Relaxed surfaces of Cd2SnF6 (P-31m)

Miller indices refer to the conventional cell with roughly a = 5.9 Å, c = 5.0 Å. A slab's termination, or an adsorbate's site, needn't be the most stable one. Unless it was free, the lattice is the bulk crystal's, which may come from another functional.

A (10-11) slab (8 Cd, 24 F and 4 Sn atoms), relaxed in r2SCAN+rVV10 with the first 14 atoms held:
36
Lattice="5.9125 0 0 2.9562 6.9264 0 0 0 27.4389" pbc="T T F"
Cd 5.912 5.665 11.421
F 6.932 3.697 11.708
Sn 5.912 1.571 11.995
F 7.849 6.37 12.283
Cd 2.956 4.403 12.57
F 3.873 2.392 12.897
F 4.893 5.196 13.353
F 1.02 1.087 14.086
F 2.039 3.89 14.542
Cd 2.956 1.879 14.869
F 6.932 6.839 15.156
Sn 5.912 4.712 15.444
F 4.893 2.585 15.731
Cd 5.912 0.618 16.018
F 4.349 1.789 7.524
F 5.191 4.861 8.345
Cd 5.962 2.835 8.434
Sn 3.102 5.522 8.517
F 0.982 0.723 8.685
F 2.092 3.345 8.919
Cd 3.08 1.315 9.211
F 7.198 6.371 9.68
F 4.735 2.48 10.255
F 3.785 5.226 10.548
F 2.203 0.794 11.195
F 3.709 5.488 16.244
F 2.128 1.056 16.891
F 7.09 3.803 17.184
F 7.583 6.838 17.759
Cd 2.833 4.967 18.228
F 3.82 2.938 18.52
F 4.93 5.56 18.754
Sn 2.81 0.76 18.922
Cd 5.863 3.447 19.005
F 0.721 1.421 19.094
F 7.476 4.493 19.915

A (10-12) slab (10 Cd, 30 F and 5 Sn atoms), relaxed in r2SCAN+rVV10 with the first 17 atoms held:
45
Lattice="5.9125 0 0 0 11.253 0 0 0 24.8941" pbc="T T F"
F 1.937 8.661 10.605
F 1.02 3.079 10.703
Cd 0 5.04 11.032
F 4.995 7.054 11.337
F 3.873 1.472 11.435
Cd 2.956 3.487 11.74
F 1.937 5.447 12.069
F 1.02 11.118 12.167
Sn 2.956 7.56 12.447
F 4.893 4.001 12.727
F 3.976 9.673 12.825
Cd 2.956 0.38 13.155
F 2.039 2.394 13.459
F 0.917 8.066 13.557
Cd 0 10.08 13.862
F 4.893 0.787 14.191
F 3.976 6.459 14.289
F 3.402 10.915 7.08
F 1.297 8.348 7.879
Cd 3.098 1.535 7.957
F 2.252 3.448 8.039
Sn 2.895 5.549 8.162
F 5.109 1.985 8.536
Cd 2.926 9.51 8.686
F 3.973 7.471 8.8
F 1.918 0.25 9.3
F 1.175 5.931 9.334
Cd 0.039 8.112 9.604
F 4.893 10.077 9.617
F 3.859 4.744 9.931
Sn 5.905 0.929 10.286
Sn 0.007 2.937 14.608
F 2.054 10.375 14.963
F 1.02 5.042 15.277
Cd 5.873 7.008 15.29
F 3.995 3.617 15.594
F 4.737 9.189 15.56
F 1.94 7.649 16.094
Cd 2.986 5.61 16.208
F 0.803 1.882 16.358
Sn 3.017 9.571 16.732
F 3.661 0.419 16.856
Cd 2.814 2.332 16.937
F 4.615 6.771 17.015
F 2.51 4.205 17.814

A (10-11) slab (12 Cd, 36 F and 6 Sn atoms), relaxed in r2SCAN+rVV10 with the first 18 atoms held:
54
Lattice="5.9125 0 0 2.9562 6.9264 0 0 0 34.3352" pbc="T T F"
F 1.02 1.087 14.086
F 2.039 3.89 14.542
Cd 2.956 1.879 14.869
F 6.932 6.839 15.156
Sn 5.912 4.712 15.444
F 4.893 2.585 15.731
Cd 5.912 0.618 16.018
F 3.873 5.533 16.345
F 1.937 1.41 16.801
F 6.932 4.228 17.535
F 4.995 0.105 17.99
Cd 2.956 5.02 18.317
F 3.976 3.053 18.604
Sn 2.956 0.926 18.892
F 4.893 5.726 19.179
Cd 5.912 3.759 19.466
F 0.917 1.748 19.794
F 7.849 4.551 20.249
F 4.749 2.495 8.116
Sn 3.327 6.234 8.786
F 2.361 4.067 8.945
F 5.493 5.607 9.12
F 1.221 1.391 9.162
Cd 6.198 3.504 9.305
Cd 3.259 2.051 9.597
F 4.56 0.227 10.001
F 4.465 3.493 10.807
F 3.738 6.062 10.879
F 7.146 4.101 11.397
Cd 6.025 6.042 11.42
F 2.553 1.254 11.607
Sn 5.912 1.369 12.15
Cd 3.134 4.381 12.503
F 7.906 6.479 12.743
F 4.292 2.49 13.224
F 4.989 5.318 13.274
F 3.88 0.32 21.062
F 4.577 3.148 21.111
F 3.919 6.086 21.592
Cd 5.734 1.257 21.832
Sn 2.957 4.269 22.185
F 6.316 4.384 22.728
F 1.723 1.537 22.938
Cd 5.8 6.522 22.915
F 4.404 2.145 23.529
F 8.087 6.503 23.457
F 4.309 5.411 24.334
Cd 5.61 3.587 24.739
Cd 2.671 2.134 25.03
F 3.376 0.031 25.215
F 7.648 4.248 25.174
F 6.508 1.571 25.39
Sn 8.498 6.33 25.549
F 4.119 3.143 26.219
